Relaxed structures: P21/c Co2Al9(011) on Fm-3m Au(110)

2 cells of Co2Al9(011) on 11 of Au(110), with [1-11] along [3-34]; the film is strained by +2.0% and +0.5% in the plane and −0.5% along its normal. The learned potential PET-MAD placed the film on the substrate, for up to three pairs of terminations. DFT then relaxed up to 6 Å on each side of the interface, with the rest of the substrate held and the rest of the film rigid, and the same atoms of each slab alone.

The interface (108 Al, 88 Au and 24 Co atoms), relaxed in r2SCAN+rVV10:
220
Lattice="-8.722 8.2232 0 -11.6294 -4.1116 0 0 0 40.32" pbc="T T F"
Au -13.077 -2.059 7.372
Au -10.17 -2.059 7.372
Au -7.262 -2.059 7.372
Au -15.984 2.052 7.372
Au -13.077 2.052 7.372
Au -10.17 2.052 7.372
Au -7.262 2.052 7.372
Au -4.355 2.052 7.372
Au -13.077 6.164 7.372
Au -10.17 6.164 7.372
Au -7.262 6.164 7.372
Au -14.532 -0.004 8.631
Au -11.625 -0.004 8.631
Au -8.717 -0.004 8.631
Au -5.81 -0.004 8.631
Au -2.903 -0.004 8.631
Au -17.44 4.108 8.631
Au -14.532 4.108 8.631
Au -11.625 4.108 8.631
Au -8.717 4.108 8.631
Au -5.81 4.108 8.631
Au -8.717 8.22 8.631
Au -13.079 -2.057 10.215
Au -10.172 -2.057 10.215
Au -7.264 -2.057 10.215
Au -15.986 2.055 10.215
Au -13.079 2.055 10.215
Au -10.172 2.055 10.215
Au -7.264 2.055 10.215
Au -4.357 2.055 10.215
Au -13.079 6.166 10.215
Au -10.172 6.166 10.215
Au -7.264 6.166 10.215
Au -11.628 -4.111 11.629
Au -14.535 0.001 11.629
Au -11.628 0.001 11.629
Au -8.72 0.001 11.629
Au -5.813 0.001 11.629
Au -2.906 0.001 11.629
Au -17.443 4.112 11.629
Au -14.535 4.112 11.629
Au -11.628 4.112 11.629
Au -8.72 4.112 11.629
Au -5.813 4.112 11.629
Au -7.28 -2.06 13.007
Au -13.054 2.036 13.036
Au -13.071 -2.057 13.11
Au -10.136 -2.053 13.124
Au -15.929 2.015 13.133
Au -10.16 2.074 13.105
Au -4.349 2.067 13.084
Au -10.22 6.197 13.065
Au -7.229 6.192 13.068
Au -7.313 2.111 13.166
Au -13.148 6.111 13.161
Au -3.043 -0.008 14.435
Au -11.572 -0.055 14.498
Au -5.887 0.085 14.46
Au -20.304 4.111 14.523
Au -5.635 4.077 14.491
Au -8.773 4.294 14.505
Au -14.49 3.965 14.6
Au -17.362 4.058 14.56
Au -11.679 4.196 14.639
Au -14.521 -0.168 14.713
Au -8.709 0.079 14.706
Au -7.124 -2.156 15.713
Au -13.042 1.928 15.803
Au -6.916 6.02 15.898
Au -10.352 6.371 15.923
Au -13.295 -2.374 16.002
Au -10.08 -2.065 16.01
Au -10.149 2.203 15.966
Au -7.263 2.612 16.113
Au -4.463 -1.484 16.436
Au -4.555 1.625 16.425
Au -15.742 1.854 16.441
Au -7.003 0.176 17.235
Au -12.018 -0.349 17.284
Au -19.933 3.788 17.372
Au -8.86 4.612 17.406
Au -14.242 4.421 17.555
Al -17.442 3.39 17.7
Al -11.695 5.101 17.742
Au -14.808 -0.647 17.881
Au -2.365 -0.031 18.057
Au -8.229 -2.237 18.181
Au -9.65 0.627 18.243
Au -11.903 2.518 18.178
Au -5.957 4.26 18.169
Al -4.897 0.015 18.55
Al -10.799 -2.167 18.576
Al -7.508 2.365 18.746
Al -15.612 1.546 19.088
Al -9.889 3.478 19.342
Al -13.008 0.599 19.421
Co -10.185 5.946 19.396
Co -16.008 3.902 19.479
Al -13.435 -2.113 19.682
Al -7.868 5.331 19.737
Al -7.58 -0.16 19.775
Al -14.697 5.878 19.752
Al -8.966 7.984 19.803
Al -13.711 3.268 19.862
Al -3.019 -0.714 20.493
Al -8.873 -2.772 20.628
Co -14.842 -0.328 20.582
Al -10.204 -0.324 20.599
Co -8.963 1.709 20.584
Al -4.266 1.708 20.682
Al -17.407 2.692 20.766
Al -11.669 4.825 20.754
Co -5.384 -0.371 20.919
Al -5.604 4.07 20.919
Co -11.258 -2.413 20.981
Al -11.365 2.065 21.14
Al -6.777 1.592 21.618
Al -9.59 6.181 21.728
Al -12.626 -0.506 21.771
Al -15.415 4.17 21.786
Al -14.579 1.613 21.92
Al -8.703 3.642 21.933
Co -7.218 5.559 22.107
Al -1.579 0.894 22.235
Co -13.033 3.535 22.168
Al -7.344 -1.142 22.267
Al -19.261 3.93 22.444
Al -13.429 6.007 22.475
Al -9.261 1.092 22.877
Al -3.483 3.2 22.898
Al -10.44 -1.61 23.111
Al -4.665 0.454 23.122
Al -11.112 4.436 23.342
Al -16.957 2.369 23.355
Al -12.275 1.663 23.622
Al -6.419 3.716 23.577
Al -16.86 5.039 24.03
Al -11.045 7.094 24.03
Al -14.176 4.011 24.224
Al -8.361 6.067 24.224
Co -8.546 -0.716 24.321
Co -2.731 1.34 24.321
Al -12.813 -0.871 24.59
Al -6.998 1.185 24.59
Al -11.982 -3.452 24.793
Al -6.168 -1.396 24.793
Al -14.718 1.264 24.766
Al -8.904 3.32 24.766
Al -10.169 0.774 25.444
Al -4.354 2.83 25.444
Co -16.111 3.193 25.489
Co -10.297 5.249 25.489
Al -9.96 -1.967 25.732
Al -4.145 0.089 25.732
Al -11.414 3.173 25.732
Al -5.6 5.229 25.732
Co -12.527 1.093 25.976
Co -6.712 3.149 25.976
Al -18.472 3.513 26.02
Al -12.658 5.568 26.02
Al -7.934 -0.485 26.674
Al -2.119 1.571 26.674
Al -13.92 3.022 26.702
Al -8.105 5.078 26.702
Al -15.827 5.157 26.875
Al -10.012 7.213 26.875
Co -11.372 -3.218 27.146
Co -5.557 -1.163 27.146
Al -14.465 0.274 27.242
Al -8.651 2.33 27.242
Al -11.78 -0.751 27.436
Al -5.965 1.305 27.436
Al -16.396 2.624 27.846
Al -10.582 4.68 27.846
Al -11.687 1.892 28.102
Al -5.872 3.948 28.102
Al -9.556 -2.31 28.401
Al -3.741 -0.254 28.401
Al -19.303 3.211 28.61
Al -13.488 5.267 28.61
Al -9.359 0.348 28.975
Al -3.545 2.404 28.975
Al -12.591 -2.776 29.166
Al -6.776 -0.72 29.166
Co -15.6 0.761 29.291
Co -9.786 2.817 29.291
Al -14.14 2.706 29.482
Al -8.325 4.761 29.482
Al -13.214 0.169 29.715
Al -7.399 2.225 29.715
Al -16.031 4.807 29.663
Al -10.216 6.863 29.663
Co -8.692 -1.499 30.425
Co -2.877 0.557 30.425
Al -17.265 2.201 30.372
Al -11.45 4.257 30.372
Al -11.114 1.539 30.692
Al -5.299 3.595 30.692
Co -13.789 4.591 30.878
Co -7.974 6.647 30.878
Al -11.048 -1.314 30.96
Al -5.234 0.742 30.96
Al -18.296 4.536 31.15
Al -12.481 6.592 31.15
Al -6.409 -1.856 31.683
Al -13.685 -1.67 31.746
Al -0.594 0.2 31.683
Al -7.871 0.386 31.746
Al -14.911 0.846 31.745
Al -9.097 2.902 31.745
Co -12.519 0.381 31.995
Co -6.704 2.437 31.995
Al -13.066 2.721 32.125
Al -15.637 3.637 32.062
Al -7.252 4.776 32.125
Al -9.822 5.693 32.062
Al -8.745 -1.885 32.901
Al -2.931 0.171 32.901
Al -10.332 0.296 32.981
Al -4.518 2.352 32.981

The strained slab of P21/c Co2Al9(011) alone (108 Al and 24 Co atoms), relaxed in r2SCAN+rVV10:
132
Lattice="-8.722 8.2232 0 -11.6294 -4.1116 0 0 0 28" pbc="T T F"
Al -18.321 3.973 6.695
Al -12.507 6.06 6.688
Al -11.207 -2.058 6.758
Al -5.41 0.016 6.764
Al -13.006 0.61 7.576
Al -15.564 1.571 7.551
Al -7.183 2.642 7.564
Al -9.739 3.63 7.558
Co -16.13 3.901 7.68
Co -10.316 5.96 7.679
Al -13.736 3.437 7.929
Al -7.916 5.501 7.928
Al -13.522 -2.099 8.006
Al -7.72 -0.056 8.01
Al -14.947 5.966 7.956
Al -9.136 8.024 7.965
Al -10.348 -0.255 8.523
Al -4.52 1.795 8.539
Al -8.88 -2.626 8.7
Al -3.061 -0.57 8.713
Co -14.861 -0.308 8.806
Co -9.045 1.746 8.807
Al -17.526 2.762 9.006
Al -11.723 4.821 8.993
Co -11.237 -2.429 9.289
Co -5.419 -0.376 9.288
Al -11.391 2.091 9.267
Al -5.584 4.139 9.259
Al -12.617 -0.517 9.99
Al -6.803 1.532 9.987
Al -15.418 4.13 9.966
Al -9.605 6.176 9.965
Al -14.489 1.597 10.179
Al -8.667 3.648 10.181
Co -13.034 3.537 10.397
Co -7.219 5.592 10.397
Al -7.336 -1.162 10.523
Al -1.524 0.9 10.523
Al -19.285 3.94 10.708
Al -13.467 5.997 10.713
Al -9.325 1.077 11.075
Al -3.511 3.137 11.076
Al -10.37 -1.59 11.29
Al -4.559 0.468 11.292
Al -16.94 2.39 11.589
Al -11.123 4.444 11.585
Al -12.247 1.676 11.84
Al -6.429 3.732 11.84
Al -16.856 5.048 12.273
Al -11.042 7.103 12.273
Al -14.173 4.02 12.466
Al -8.358 6.076 12.466
Co -8.542 -0.707 12.564
Co -2.728 1.349 12.564
Al -12.809 -0.862 12.833
Al -6.995 1.194 12.833
Al -11.979 -3.442 13.036
Al -6.164 -1.387 13.036
Al -14.715 1.274 13.009
Al -8.9 3.329 13.009
Al -10.165 0.783 13.687
Al -4.351 2.839 13.687
Co -16.108 3.202 13.732
Co -10.293 5.258 13.732
Al -9.957 -1.958 13.975
Al -4.142 0.098 13.975
Al -11.411 3.182 13.975
Al -5.596 5.238 13.975
Co -12.523 1.102 14.219
Co -6.709 3.158 14.219
Al -18.469 3.522 14.262
Al -12.654 5.578 14.262
Al -7.93 -0.476 14.917
Al -2.116 1.58 14.917
Al -13.917 3.031 14.945
Al -8.102 5.087 14.945
Al -15.823 5.166 15.118
Al -10.009 7.222 15.118
Co -11.368 -3.209 15.389
Co -5.554 -1.153 15.389
Al -14.462 0.283 15.485
Al -8.647 2.339 15.485
Al -11.777 -0.742 15.679
Al -5.962 1.314 15.679
Al -16.393 2.633 16.089
Al -10.578 4.689 16.089
Al -11.683 1.902 16.345
Al -5.869 3.957 16.345
Al -9.552 -2.301 16.643
Al -3.738 -0.245 16.643
Al -19.299 3.22 16.853
Al -13.485 5.276 16.853
Al -9.356 0.357 17.218
Al -3.541 2.413 17.218
Al -12.588 -2.767 17.409
Al -6.773 -0.711 17.409
Co -15.597 0.77 17.534
Co -9.782 2.826 17.534
Al -14.137 2.715 17.725
Al -8.322 4.771 17.725
Al -16.027 4.816 17.905
Al -10.213 6.872 17.905
Al -13.21 0.179 17.957
Al -7.396 2.234 17.957
Al -17.261 2.21 18.615
Al -11.446 4.266 18.615
Co -8.688 -1.49 18.668
Co -2.874 0.566 18.668
Al -11.11 1.548 18.934
Al -5.296 3.604 18.934
Co -13.785 4.6 19.121
Co -7.971 6.656 19.121
Al -11.045 -1.305 19.203
Al -5.23 0.751 19.203
Al -18.293 4.545 19.393
Al -12.478 6.601 19.393
Al -6.406 -1.847 19.925
Al -0.591 0.209 19.925
Al -13.682 -1.661 19.989
Al -7.867 0.395 19.989
Al -14.908 0.855 19.988
Al -9.093 2.911 19.988
Co -12.516 0.39 20.238
Co -6.701 2.446 20.238
Al -15.634 3.646 20.305
Al -9.819 5.702 20.305
Al -13.063 2.73 20.368
Al -7.248 4.785 20.368
Al -8.742 -1.876 21.143
Al -2.927 0.18 21.143
Al -10.329 0.305 21.224
Al -4.514 2.361 21.224

The interface (108 Al, 88 Au and 24 Co atoms), relaxed in r2SCAN+rVV10:
220
Lattice="-8.722 8.2232 0 -11.6294 -4.1116 0 0 0 38.4" pbc="T T F"
Au -13.077 -2.059 6.604
Au -10.17 -2.059 6.604
Au -7.262 -2.059 6.604
Au -15.984 2.052 6.604
Au -13.077 2.052 6.604
Au -10.17 2.052 6.604
Au -7.262 2.052 6.604
Au -4.355 2.052 6.604
Au -13.077 6.164 6.604
Au -10.17 6.164 6.604
Au -7.262 6.164 6.604
Au -14.532 -0.004 7.862
Au -11.625 -0.004 7.862
Au -8.717 -0.004 7.862
Au -5.81 -0.004 7.862
Au -2.903 -0.004 7.862
Au -17.44 4.108 7.862
Au -14.532 4.108 7.862
Au -11.625 4.108 7.862
Au -8.717 4.108 7.862
Au -5.81 4.108 7.862
Au -8.717 8.22 7.862
Au -13.079 -2.057 9.446
Au -10.172 -2.057 9.446
Au -7.264 -2.057 9.446
Au -15.986 2.055 9.446
Au -13.079 2.055 9.446
Au -10.172 2.055 9.446
Au -7.264 2.055 9.446
Au -4.357 2.055 9.446
Au -13.079 6.166 9.446
Au -10.172 6.166 9.446
Au -7.264 6.166 9.446
Au -11.628 -4.111 10.861
Au -14.535 0.001 10.861
Au -11.628 0.001 10.861
Au -8.72 0.001 10.861
Au -5.813 0.001 10.861
Au -2.906 0.001 10.861
Au -17.443 4.112 10.861
Au -14.535 4.112 10.861
Au -11.628 4.112 10.861
Au -8.72 4.112 10.861
Au -5.813 4.112 10.861
Au -7.312 -2.054 12.332
Au -13.022 -2.042 12.274
Au -10.243 2.043 12.335
Au -4.315 2.046 12.252
Au -15.955 2.115 12.318
Au -7.367 2.05 12.324
Au -10.118 6.115 12.325
Au -7.227 6.159 12.287
Au -10.177 -2.004 12.44
Au -13.138 2.112 12.437
Au -13.085 6.158 12.356
Au -5.929 0.041 13.603
Au -5.776 4.031 13.622
Au -2.743 -0.093 13.669
Au -14.503 -0.01 13.813
Au -11.669 0.071 13.844
Au -20.223 4.007 13.796
Au -8.745 4.018 13.808
Au -11.665 4.117 13.773
Au -17.391 4.205 13.83
Au -8.872 0.077 13.925
Au -14.472 4.316 13.994
Au -12.847 -2.138 15.038
Au -4.269 1.819 15.009
Au -15.863 2.229 15.099
Au -7.132 6.035 15.087
Au -7.368 -1.781 15.337
Au -4.573 -1.565 15.29
Au -7.119 1.843 15.32
Au -10.414 2.159 15.344
Au -10.204 5.96 15.325
Au -10.06 -2.197 15.588
Au -13.177 1.608 15.867
Au -5.395 4.02 16.327
Au -12.441 4.407 16.494
Au -2.676 0.041 16.572
Au -8.408 3.908 16.667
Au -8.552 7.759 16.749
Au -8.962 0.314 16.915
Au -15.531 4.399 17.021
Au -14.378 -1.182 17.058
Au -6.133 -0.135 17.405
Al -11.54 0.552 17.413
Al -15.164 1.225 17.358
Au -17.562 2.311 17.662
Al -10.624 3.256 17.705
Au -11.788 -1.984 17.84
Al -6.411 2.428 17.836
Al -18.079 4.843 17.794
Al -12.749 6.575 17.918
Al -8.324 5.771 18.29
Al -13.615 3.304 18.373
Al -4.01 1.005 18.7
Al -1.353 -0.1 18.827
Al -7.054 -2.013 18.914
Al -9.731 -0.981 19
Co -4.318 3.5 19.05
Co -10.148 1.428 19.154
Al -7.784 0.757 19.449
Al -8.54 3.302 19.418
Al -13.665 -1.395 19.549
Al -16.157 3.543 19.477
Al -10.519 5.434 19.663
Al -14.605 1.229 19.862
Al -5.891 5.012 20.035
Co -8.936 -2.863 20.209
Co -3.171 -0.867 20.18
Al -18.75 3.281 20.24
Al -11.619 2.977 20.333
Al -13.1 5.345 20.309
Al -11.611 0.22 20.444
Al -5.799 2.269 20.399
Al -11.355 -2.582 20.679
Co -8.214 5.312 20.705
Al -5.471 -0.472 20.777
Co -14.028 3.261 20.756
Al -9.49 1.608 21.447
Al -9.61 7.255 21.388
Al -3.787 3.565 21.512
Al -15.482 5.202 21.456
Al -8.662 -0.941 21.646
Al -2.835 1.056 21.612
Co -12.98 -1.072 21.833
Co -7.126 0.959 21.845
Al -16.03 2.443 21.973
Al -10.093 4.497 22.058
Al -7.492 3.451 22.198
Al -13.334 1.4 22.289
Al -17.957 4.745 22.577
Al -12.102 6.753 22.552
Al -7.441 6.141 22.815
Al -13.281 4.11 22.853
Al -11.024 -0.206 23.04
Al -5.231 1.849 23.039
Al -12.169 -2.951 23.31
Al -6.354 -0.896 23.31
Al -10.962 2.479 23.741
Al -5.147 4.535 23.741
Al -14.093 -0.604 23.935
Al -8.278 1.452 23.935
Co -17.185 2.892 24.032
Co -11.37 4.948 24.032
Al -15.637 4.793 24.301
Al -9.822 6.849 24.301
Al -8.821 -1.295 24.477
Al -3.006 0.761 24.477
Al -14.806 2.213 24.504
Al -8.992 4.268 24.504
Co -10.213 0.634 25.2
Co -4.399 2.69 25.2
Al -18.808 4.382 25.155
Al -12.993 6.438 25.155
Al -11.331 -1.442 25.443
Al -5.517 0.614 25.443
Al -12.784 3.697 25.443
Al -6.969 5.753 25.443
Co -6.629 -1.466 25.687
Co -0.814 0.59 25.687
Al -12.574 0.954 25.73
Al -6.76 3.009 25.73
Al -13.837 -1.593 26.413
Al -8.022 0.463 26.413
Al -16.573 3.123 26.385
Al -10.758 5.179 26.385
Al -15.743 0.542 26.586
Al -9.929 2.598 26.586
Co -14.196 2.446 26.857
Co -8.381 4.502 26.857
Al -8.568 -2.285 26.953
Al -2.753 -0.229 26.953
Al -14.594 4.923 27.129
Al -8.78 6.978 27.129
Al -10.493 0.051 27.55
Al -4.678 2.107 27.55
Al -11.602 -2.723 27.835
Al -5.787 -0.668 27.835
Al -12.379 3.371 28.108
Al -6.564 5.427 28.108
Al -13.412 0.68 28.329
Al -7.598 2.736 28.329
Al -18.016 3.946 28.691
Al -12.201 6.002 28.691
Al -15.406 2.918 28.86
Al -9.591 4.974 28.86
Co -9.708 -1.812 29.006
Co -3.893 0.244 29.006
Al -8.226 0.148 29.18
Al -2.411 2.204 29.18
Al -15.973 0.172 29.323
Al -10.159 2.228 29.323
Al -7.287 -2.407 29.398
Al -1.472 -0.351 29.398
Al -11.405 -0.373 30.047
Al -5.59 1.682 30.047
Co -17.301 2.068 30.164
Co -11.487 4.123 30.164
Al -10.991 -3.129 30.492
Al -5.177 -1.073 30.492
Co -13.716 0.007 30.602
Co -7.901 2.063 30.602
Al -12.43 2.03 30.823
Al -6.616 4.085 30.823
Al -13.809 4.434 30.817
Al -7.994 6.489 30.817
Al -15.156 1.726 31.302
Al -9.341 3.782 31.302
Al -16.607 3.971 31.341
Al -10.792 6.027 31.341
Al -9.01 -1.629 31.367
Al -3.195 0.427 31.367
Al -9.684 0.96 31.632
Al -3.869 3.016 31.632
Co -6.759 -2.217 31.665
Co -0.944 -0.161 31.665
Al -12.925 -1.883 31.818
Al -7.111 0.173 31.818

The strained slab of P21/c Co2Al9(011) alone (108 Al and 24 Co atoms), relaxed in r2SCAN+rVV10:
132
Lattice="-8.722 8.2232 0 -11.6294 -4.1116 0 0 0 26.88" pbc="T T F"
Al -16.799 1.404 6.426
Al -10.985 3.46 6.426
Al -12.276 1.189 6.662
Al -6.461 3.245 6.662
Al -10.452 -3.437 6.852
Al -4.637 -1.381 6.852
Al -13.621 3.824 6.864
Al -7.806 5.88 6.864
Al -9.697 -0.894 7.289
Al -3.883 1.162 7.289
Al -7.132 -1.8 7.592
Al -1.317 0.256 7.592
Co -10.192 1.498 7.654
Co -4.377 3.554 7.654
Al -13.633 -1.151 7.931
Al -7.819 0.905 7.931
Al -14.621 1.373 7.94
Al -8.806 3.429 7.94
Al -16.172 3.612 7.906
Al -10.357 5.668 7.906
Co -8.927 -2.865 8.714
Co -3.112 -0.809 8.714
Al -11.473 0.121 9.02
Al -5.659 2.177 9.02
Al -11.691 2.871 8.989
Al -18.621 3.216 8.959
Al -5.877 4.926 8.989
Al -12.806 5.272 8.959
Co -14.062 3.277 9.267
Co -8.247 5.332 9.267
Al -11.262 -2.565 9.359
Al -5.448 -0.509 9.359
Al -15.291 -0.424 9.965
Al -9.476 1.632 9.965
Al -15.423 5.196 9.979
Al -9.608 7.252 9.979
Al -8.645 -0.928 10.122
Al -2.83 1.128 10.122
Co -12.949 -1.078 10.378
Co -7.134 0.978 10.378
Al -15.998 2.506 10.501
Al -10.183 4.561 10.501
Al -13.36 1.38 10.719
Al -7.545 3.435 10.719
Al -17.921 4.77 11.12
Al -12.106 6.826 11.12
Al -13.273 4.075 11.382
Al -7.459 6.13 11.382
Al -11.032 -0.17 11.597
Al -5.218 1.885 11.597
Al -12.175 -2.935 11.845
Al -6.36 -0.879 11.845
Al -10.968 2.496 12.276
Al -5.153 4.551 12.276
Al -14.099 -0.587 12.47
Al -8.284 1.468 12.47
Co -17.191 2.908 12.567
Co -11.376 4.964 12.567
Al -15.643 4.809 12.837
Al -9.828 6.865 12.837
Al -8.827 -1.278 13.012
Al -3.012 0.777 13.012
Al -14.813 2.229 13.039
Al -8.998 4.285 13.039
Co -10.22 0.65 13.735
Co -4.405 2.706 13.735
Al -18.814 4.399 13.69
Al -12.999 6.454 13.69
Al -11.337 -1.426 13.978
Al -5.523 0.63 13.978
Al -12.79 3.713 13.978
Al -6.975 5.769 13.978
Co -6.635 -1.45 14.223
Co -0.82 0.606 14.223
Al -12.581 0.97 14.266
Al -6.766 3.026 14.266
Al -13.843 -1.577 14.948
Al -8.028 0.479 14.948
Al -16.579 3.139 14.92
Al -10.764 5.195 14.92
Al -15.75 0.558 15.121
Al -9.935 2.614 15.121
Co -14.202 2.462 15.393
Co -8.387 4.518 15.393
Al -8.574 -2.269 15.489
Al -2.759 -0.213 15.489
Al -14.6 4.939 15.664
Al -8.786 6.995 15.664
Al -10.499 0.067 16.085
Al -4.684 2.123 16.085
Al -11.608 -2.707 16.371
Al -5.793 -0.651 16.371
Al -12.385 3.387 16.643
Al -6.57 5.443 16.643
Al -13.418 0.696 16.864
Al -7.604 2.752 16.864
Al -18.022 3.963 17.227
Al -12.207 6.018 17.227
Al -15.412 2.934 17.395
Al -9.597 4.99 17.395
Co -9.714 -1.796 17.541
Co -3.899 0.26 17.541
Al -8.232 0.164 17.716
Al -2.417 2.22 17.716
Al -7.293 -2.39 17.933
Al -1.478 -0.335 17.933
Al -15.979 0.188 17.858
Al -10.165 2.244 17.858
Al -11.411 -0.357 18.583
Al -5.596 1.699 18.583
Co -17.308 2.084 18.699
Co -11.493 4.14 18.699
Al -10.998 -3.113 19.027
Al -5.183 -1.057 19.027
Co -13.722 0.023 19.137
Co -7.908 2.079 19.137
Al -12.437 2.046 19.359
Al -6.622 4.102 19.359
Al -13.815 4.45 19.352
Al -8 6.506 19.352
Al -15.162 1.742 19.838
Al -9.347 3.798 19.838
Al -9.016 -1.612 19.903
Al -3.202 0.443 19.903
Al -16.613 3.988 19.876
Al -10.798 6.043 19.876
Co -6.765 -2.201 20.2
Co -0.95 -0.145 20.2
Al -9.69 0.977 20.167
Al -3.875 3.032 20.167
Al -12.931 -1.866 20.354
Al -7.117 0.189 20.354

The interface (108 Al, 88 Au and 24 Co atoms), relaxed in r2SCAN+rVV10:
220
Lattice="-8.722 8.2232 0 -11.6294 -4.1116 0 0 0 38.4" pbc="T T F"
Au -13.077 -2.059 6.502
Au -10.17 -2.059 6.502
Au -7.262 -2.059 6.502
Au -15.984 2.052 6.502
Au -13.077 2.052 6.502
Au -10.17 2.052 6.502
Au -7.262 2.052 6.502
Au -4.355 2.052 6.502
Au -13.077 6.164 6.502
Au -10.17 6.164 6.502
Au -7.262 6.164 6.502
Au -14.532 -0.004 7.761
Au -11.625 -0.004 7.761
Au -8.717 -0.004 7.761
Au -5.81 -0.004 7.761
Au -2.903 -0.004 7.761
Au -17.44 4.108 7.761
Au -14.532 4.108 7.761
Au -11.625 4.108 7.761
Au -8.717 4.108 7.761
Au -5.81 4.108 7.761
Au -8.717 8.22 7.761
Au -13.079 -2.057 9.345
Au -10.172 -2.057 9.345
Au -7.264 -2.057 9.345
Au -15.986 2.055 9.345
Au -13.079 2.055 9.345
Au -10.172 2.055 9.345
Au -7.264 2.055 9.345
Au -4.357 2.055 9.345
Au -13.079 6.166 9.345
Au -10.172 6.166 9.345
Au -7.264 6.166 9.345
Au -11.628 -4.111 10.759
Au -14.535 0.001 10.759
Au -11.628 0.001 10.759
Au -8.72 0.001 10.759
Au -5.813 0.001 10.759
Au -2.906 0.001 10.759
Au -17.443 4.112 10.759
Au -14.535 4.112 10.759
Au -11.628 4.112 10.759
Au -8.72 4.112 10.759
Au -5.813 4.112 10.759
Au -10.172 2.042 12.139
Au -10.142 -2.091 12.234
Au -13.102 2.04 12.228
Au -4.357 2.064 12.216
Au -13.12 6.185 12.225
Au -10.186 6.202 12.162
Au -13.052 -2.068 12.26
Au -7.264 -2.121 12.275
Au -15.972 2.077 12.281
Au -7.287 2.059 12.252
Au -7.213 6.202 12.254
Au -14.473 -0.07 13.637
Au -8.664 -0.051 13.634
Au -5.846 0.034 13.604
Au -20.331 4.115 13.639
Au -11.703 4.136 13.565
Au -5.813 4.063 13.629
Au -8.671 4.211 13.617
Au -11.544 -0.06 13.708
Au -2.977 0.091 13.704
Au -17.407 4.068 13.808
Au -14.581 4.083 13.809
Au -10.076 2.176 14.859
Au -10.259 6.236 14.932
Au -13.01 1.871 15.086
Au -13.187 6.223 15.132
Au -10.22 -2.074 15.171
Au -15.989 1.652 15.25
Au -7.131 6.139 15.239
Au -13.067 -2.038 15.256
Au -4.317 2.247 15.253
Au -7.27 2.357 15.348
Au -7.353 -2.161 15.402
Au -5.885 0.173 16.31
Au -8.936 0.081 16.398
Au -11.668 4.179 16.381
Au -8.856 8.13 16.481
Au -14.626 3.573 16.597
Au -8.869 4.311 16.642
Au -14.251 -0.072 16.849
Au -3.138 0.083 16.812
Au -17.639 4.19 16.964
Au -5.751 4.127 17.102
Au -11.171 1.519 17.212
Al -10.477 6.287 17.507
Al -7.378 6.292 17.845
Co -13.135 -2.44 18.028
Al -15.637 5.457 17.952
Co -7.348 -0.454 18.266
Al -13.101 4.706 18.33
Al -12.072 -0.469 18.449
Al -6.166 1.624 18.371
Al -13.478 1.865 18.379
Al -4.973 -0.959 18.545
Al -10.923 -3.135 18.573
Al -7.774 3.627 18.761
Al -9.083 1.053 18.941
Al -16.112 1.388 18.945
Al -10.5 3.506 18.9
Al -3.282 2.958 19.038
Co -14.923 3.48 19.316
Co -9.11 5.495 19.289
Al -2.712 0.183 19.403
Al -8.769 -1.681 19.522
Co -5.5 3.42 19.737
Al -17.277 3.794 19.704
Co -11.384 1.371 19.788
Al -11.343 5.825 20.066
Al -12.612 -2.266 20.433
Al -6.823 5.41 20.441
Al -6.733 -0.211 20.494
Al -12.701 3.289 20.539
Al -8.807 7.457 20.646
Al -14.645 5.438 20.67
Co -10.208 -2.943 20.856
Co -4.332 -0.875 20.907
Al -13.27 0.571 20.998
Al -4.683 1.546 21.093
Al -7.31 2.558 21.096
Al -10.591 -0.469 21.176
Al -15.229 2.837 21.576
Al -9.301 4.818 21.565
Al -10.477 2.181 21.797
Al -4.657 4.226 21.785
Al -8.29 -2.058 22.093
Al -2.453 0.038 22.075
Al -18.144 3.418 22.314
Al -12.381 5.465 22.388
Al -14.022 -1.438 22.755
Al -8.218 0.591 22.769
Al -11.352 -2.461 22.934
Al -5.513 -0.39 22.956
Co -14.443 1.026 23.042
Co -8.611 3.066 23.047
Al -12.88 2.918 23.323
Al -7.065 4.974 23.323
Al -12.049 0.338 23.526
Al -6.235 2.393 23.526
Al -14.786 5.054 23.498
Al -8.971 7.109 23.498
Co -7.456 -1.241 24.221
Co -1.642 0.815 24.221
Al -16.051 2.507 24.177
Al -10.236 4.563 24.177
Al -10.027 1.822 24.465
Al -4.212 3.878 24.465
Al -17.296 4.906 24.465
Al -11.482 6.962 24.465
Co -18.409 2.827 24.709
Co -12.594 4.882 24.709
Al -9.817 -0.922 24.752
Al -4.003 1.134 24.752
Al -11.08 -3.468 25.434
Al -5.265 -1.412 25.434
Al -13.816 1.248 25.406
Al -8.001 3.304 25.406
Al -12.986 -1.333 25.608
Al -7.172 0.723 25.608
Co -11.439 0.571 25.879
Co -5.624 2.627 25.879
Al -14.533 4.063 25.975
Al -8.718 6.119 25.975
Al -11.847 3.038 26.168
Al -6.033 5.094 26.168
Al -7.731 -1.808 26.6
Al -1.917 0.248 26.6
Al -17.626 3.647 26.854
Al -11.811 5.703 26.854
Al -15.352 -0.557 27.024
Al -9.537 1.499 27.024
Al -10.717 -1.307 27.293
Al -4.902 0.749 27.293
Al -15.279 2.115 27.696
Al -9.464 4.17 27.696
Al -12.663 0.978 27.916
Al -6.848 3.033 27.916
Co -15.694 4.561 28.036
Co -9.879 6.617 28.036
Al -11.288 -3.802 28.303
Al -5.474 -1.746 28.303
Al -13.239 -1.735 28.446
Al -7.425 0.321 28.446
Al -13.347 3.954 28.451
Al -7.533 6.009 28.451
Al -8.661 -2.172 29.063
Al -2.846 -0.116 29.063
Co -14.585 0.212 29.151
Co -8.77 2.268 29.151
Al -10.078 0.293 29.424
Al -4.263 2.349 29.424
Al -11.132 2.717 29.369
Al -17.144 3.375 29.417
Al -5.317 4.773 29.369
Al -11.329 5.431 29.417
Co -10.994 -1.873 29.696
Co -5.18 0.183 29.696
Al -12.492 -0.181 30.516
Al -6.677 1.875 30.516
Al -13.971 2.11 30.451
Al -8.156 4.166 30.451
Al -14.996 4.634 30.486
Al -9.182 6.69 30.486
Al -12.802 -2.955 30.849
Al -6.988 -0.899 30.849
Co -12.606 4.048 30.77
Co -6.792 6.103 30.77
Al -18.945 4.419 31.094
Al -13.13 6.475 31.094
Al -14.937 -0.397 31.541
Al -9.122 1.659 31.541
Al -9.549 -1.237 31.574
Al -3.734 0.819 31.574
Al -16.29 2.227 31.694
Al -10.475 4.283 31.694
Al -11.778 2.012 31.916
Al -5.963 4.067 31.916
